Relaxed structures: Pnma ThS2(001) on Cmc21 Ag2GeS3(100)

3 cells of ThS2(001) on 2 of Ag2GeS3(100), with [100] along [010]; the film is strained by +0.0% and −3.8% in the plane and +1.8% along its normal. The learned potential PET-MAD placed the film on the substrate, for up to three pairs of terminations. DFT then relaxed up to 6 Å on each side of the interface, with the rest of the substrate held and the rest of the film rigid, and the same atoms of each slab alone.

The interface (32 Ag, 16 Ge, 120 S and 36 Th atoms), relaxed in r2SCAN+rVV10:
204
Lattice="0 6.995 0 -12.8606 0 0 0 0 61.44" pbc="T T F"
S -12.127 2.043 6.572
S -5.697 2.043 6.572
S -8.917 4.957 6.567
S -2.487 4.957 6.567
Ag -9.844 2.766 7.22
Ag -3.414 2.766 7.22
Ag -6.638 4.227 7.216
Ag -0.207 4.227 7.216
S -8.545 0.989 8.525
S -2.115 0.989 8.525
Ge -12.65 1.108 8.453
Ge -6.219 1.108 8.453
Ge -9.436 5.888 8.451
Ge -3.006 5.888 8.451
S -11.761 6.005 8.518
S -5.331 6.005 8.518
S -12.116 2.107 10.319
S -5.685 2.107 10.319
Ag -9.642 2.52 10.301
Ag -3.212 2.52 10.301
Ag -12.854 4.477 10.303
Ag -6.423 4.477 10.303
S -8.899 4.892 10.318
S -2.469 4.892 10.318
Ag -6.439 1.037 12.532
Ag -0.008 1.037 12.532
S -8.93 1.36 12.488
S -2.5 1.36 12.488
S -12.146 5.635 12.488
S -5.715 5.635 12.488
Ag -9.654 5.958 12.532
Ag -3.224 5.958 12.532
Ge -9.464 2.377 14.334
Ge -3.034 2.377 14.334
S -11.8 2.51 14.334
S -5.37 2.51 14.334
S -8.585 4.485 14.334
S -2.155 4.485 14.334
Ge -12.679 4.618 14.334
Ge -6.249 4.618 14.334
Ag -6.439 1.037 16.135
Ag -0.008 1.037 16.135
Ag -9.654 5.958 16.135
Ag -3.224 5.958 16.135
S -8.93 1.36 16.18
S -2.5 1.36 16.18
S -12.146 5.635 16.18
S -5.715 5.635 16.18
S -12.146 2.138 18.342
S -5.715 2.138 18.342
S -8.93 4.857 18.342
S -2.5 4.857 18.342
Ag -9.654 2.46 18.387
Ag -3.224 2.46 18.387
Ag -6.439 4.535 18.387
Ag -0.008 4.535 18.387
S -8.585 0.988 20.188
S -2.155 0.988 20.188
Ge -12.679 1.121 20.188
Ge -6.249 1.121 20.188
Ge -9.464 5.875 20.188
Ge -3.034 5.875 20.188
S -11.8 6.007 20.188
S -5.37 6.007 20.188
S -12.146 2.138 22.034
S -5.715 2.138 22.034
Ag -9.654 2.46 21.99
Ag -3.224 2.46 21.99
Ag -6.439 4.535 21.99
Ag -0.008 4.535 21.99
S -8.93 4.857 22.034
S -2.5 4.857 22.034
S -12.228 5.946 23.888
Ag -9.73 6.263 23.995
S -5.547 5.731 24.072
Ag -3.035 6.242 24.178
Ag -6.483 1.039 24.269
S -8.924 1.622 24.358
S -2.332 1.677 24.357
Ag -12.68 1.464 24.551
Ge -6.239 4.668 25.83
S -8.551 4.889 25.876
Ge -12.49 5.133 25.873
S -5.384 2.569 26.012
Ge -9.437 2.83 26.1
Ge -3.017 2.783 26.107
S -2.009 4.897 26.176
S -11.725 3.041 26.335
S -11.656 6.779 27.059
S -5.613 5.488 27.735
Ag -3.224 6.438 27.855
Ag -6.768 0.641 27.994
S -2.628 1.885 28.077
S -8.791 2.038 28.066
Ag -9.431 6.296 28.125
Ag -0.493 0.108 28.722
S -12.415 4.831 29.915
S -8.218 5.066 29.97
S -3.696 5.074 30.095
Th -5.967 3.462 30.373
S -5.97 0.658 30.52
Th -10.246 3.258 30.547
Th -1.688 3.285 30.632
S -10.316 0.489 30.672
S -1.674 0.516 30.811
S -8.045 2.541 32.041
S -12.375 2.457 32.14
S -3.931 2.532 32.079
Th -8.137 6.813 32.343
Th -12.369 6.721 32.419
Th -3.876 6.8 32.403
S -6.009 4.912 32.818
S -10.245 4.823 32.937
S -1.677 4.829 32.989
S -10.229 1.329 34.314
S -5.983 1.336 34.315
S -1.72 1.339 34.326
Th -12.411 3.26 34.8
Th -8.127 3.278 34.784
Th -3.826 3.268 34.797
S -12.407 6.042 35.16
S -8.12 6.042 35.16
S -3.833 6.042 35.16
S -10.264 4.015 36.421
S -5.977 4.015 36.421
S -1.69 4.015 36.421
Th -10.263 6.781 36.818
Th -5.976 6.781 36.818
Th -1.689 6.781 36.818
S -12.407 1.727 37.263
S -8.12 1.727 37.263
S -3.833 1.727 37.263
S -12.407 5.225 38.708
S -8.12 5.225 38.708
S -3.833 5.225 38.708
Th -10.263 3.285 39.153
Th -5.976 3.285 39.153
Th -1.69 3.285 39.153
S -10.264 0.518 39.55
S -5.977 0.518 39.55
S -1.691 0.518 39.55
S -12.407 2.544 40.811
S -8.12 2.544 40.811
S -3.833 2.544 40.811
Th -12.408 6.772 41.209
Th -8.121 6.772 41.209
Th -3.834 6.772 41.209
S -10.264 4.832 41.654
S -5.977 4.832 41.654
S -1.69 4.832 41.654
S -10.264 1.334 43.097
S -5.977 1.334 43.097
S -1.69 1.334 43.097
Th -12.408 3.274 43.542
Th -8.121 3.274 43.542
Th -3.834 3.274 43.542
S -12.407 6.042 43.94
S -8.12 6.042 43.94
S -3.833 6.042 43.94
S -10.264 4.015 45.201
S -5.977 4.015 45.201
S -1.69 4.015 45.201
Th -10.263 6.781 45.599
Th -5.976 6.781 45.599
Th -1.689 6.781 45.599
S -12.407 1.727 46.043
S -8.12 1.727 46.043
S -3.833 1.727 46.043
S -12.407 5.225 47.488
S -8.12 5.225 47.488
S -3.833 5.225 47.488
Th -10.263 3.285 47.933
Th -5.976 3.285 47.933
Th -1.69 3.285 47.933
S -10.264 0.518 48.33
S -5.977 0.518 48.33
S -1.691 0.518 48.33
S -12.407 2.544 49.591
S -8.12 2.544 49.591
S -3.833 2.544 49.591
Th -12.408 6.742 49.906
Th -8.121 6.742 49.906
Th -3.834 6.742 49.906
S -10.264 4.831 50.389
S -5.978 4.831 50.389
S -1.691 4.831 50.389
S -10.265 1.388 51.814
S -5.978 1.388 51.814
S -1.691 1.388 51.814
Th -12.411 3.25 52.464
Th -8.124 3.25 52.464
Th -3.837 3.25 52.464
S -12.407 5.959 52.56
S -8.12 5.959 52.56
S -3.833 5.959 52.56
Th -10.266 6.806 54.078
Th -5.979 6.806 54.078
Th -1.693 6.806 54.078
S -10.264 4.001 54.195
S -5.977 4.001 54.195
S -1.69 4.001 54.195
S -12.408 1.283 54.958
S -8.121 1.283 54.958
S -3.834 1.283 54.958

The strained slab of Pnma ThS2(001) alone (72 S and 36 Th atoms), relaxed in r2SCAN+rVV10:
108
Lattice="0 6.995 0 -12.8606 0 0 0 0 38.4" pbc="T T F"
S -12.43 4.849 6.67
S -3.856 4.846 6.666
S -8.143 4.85 6.672
S -10.287 0.552 7.413
S -5.998 0.552 7.413
S -1.714 0.552 7.413
Th -10.287 3.337 7.482
Th -5.999 3.338 7.481
Th -1.713 3.338 7.48
S -12.43 2.49 8.994
S -8.142 2.489 8.993
S -3.856 2.492 8.993
Th -12.431 6.767 9.121
Th -8.143 6.766 9.119
Th -3.856 6.769 9.123
S -10.287 4.893 9.761
S -5.999 4.893 9.76
S -1.713 4.893 9.76
S -10.285 1.352 11.179
S -5.997 1.351 11.179
S -1.712 1.351 11.178
Th -12.428 3.268 11.667
Th -8.142 3.268 11.667
Th -3.855 3.268 11.667
S -12.428 6.057 11.993
S -8.141 6.057 11.993
S -3.854 6.057 11.993
S -10.285 4.03 13.255
S -5.998 4.03 13.255
S -1.712 4.03 13.255
Th -10.284 6.796 13.652
Th -5.997 6.796 13.652
Th -1.711 6.796 13.652
S -12.428 1.742 14.096
S -8.141 1.742 14.096
S -3.854 1.742 14.096
S -12.428 5.241 15.541
S -8.141 5.241 15.541
S -3.855 5.241 15.541
Th -10.285 3.301 15.987
Th -5.998 3.301 15.987
Th -1.711 3.301 15.987
S -10.286 0.533 16.383
S -5.999 0.533 16.383
S -1.712 0.533 16.383
S -12.428 2.56 17.645
S -8.142 2.56 17.645
S -3.855 2.56 17.645
Th -12.429 6.787 18.043
Th -8.142 6.787 18.043
Th -3.855 6.787 18.043
S -10.285 4.847 18.488
S -5.998 4.847 18.488
S -1.712 4.847 18.488
S -10.285 1.349 19.93
S -5.998 1.349 19.93
S -1.712 1.349 19.93
Th -12.429 3.289 20.376
Th -8.142 3.289 20.376
Th -3.855 3.289 20.376
S -12.428 6.057 20.774
S -8.141 6.057 20.774
S -3.854 6.057 20.774
S -10.285 4.03 22.035
S -5.998 4.03 22.035
S -1.712 4.03 22.035
Th -10.284 6.796 22.432
Th -5.997 6.796 22.432
Th -1.711 6.796 22.432
S -12.428 1.742 22.876
S -8.141 1.742 22.876
S -3.854 1.742 22.876
S -12.428 5.241 24.321
S -8.141 5.241 24.321
S -3.855 5.241 24.321
Th -10.285 3.301 24.767
Th -5.998 3.301 24.767
Th -1.711 3.301 24.767
S -10.286 0.533 25.163
S -5.999 0.533 25.163
S -1.712 0.533 25.163
S -12.428 2.56 26.425
S -8.142 2.56 26.425
S -3.855 2.56 26.425
Th -12.429 6.757 26.74
Th -8.142 6.757 26.74
Th -3.856 6.757 26.74
S -10.286 4.846 27.223
S -5.999 4.846 27.223
S -1.712 4.846 27.223
S -10.286 1.404 28.647
S -5.999 1.404 28.647
S -1.712 1.404 28.647
Th -12.432 3.265 29.297
Th -8.146 3.265 29.297
Th -3.859 3.265 29.297
S -12.428 5.974 29.394
S -8.141 5.974 29.394
S -3.854 5.974 29.394
Th -10.288 6.821 30.912
Th -6.001 6.821 30.912
Th -1.714 6.821 30.912
S -10.285 4.017 31.028
S -5.999 4.017 31.028
S -1.712 4.017 31.028
S -12.429 1.299 31.791
S -8.142 1.299 31.791
S -3.855 1.299 31.791
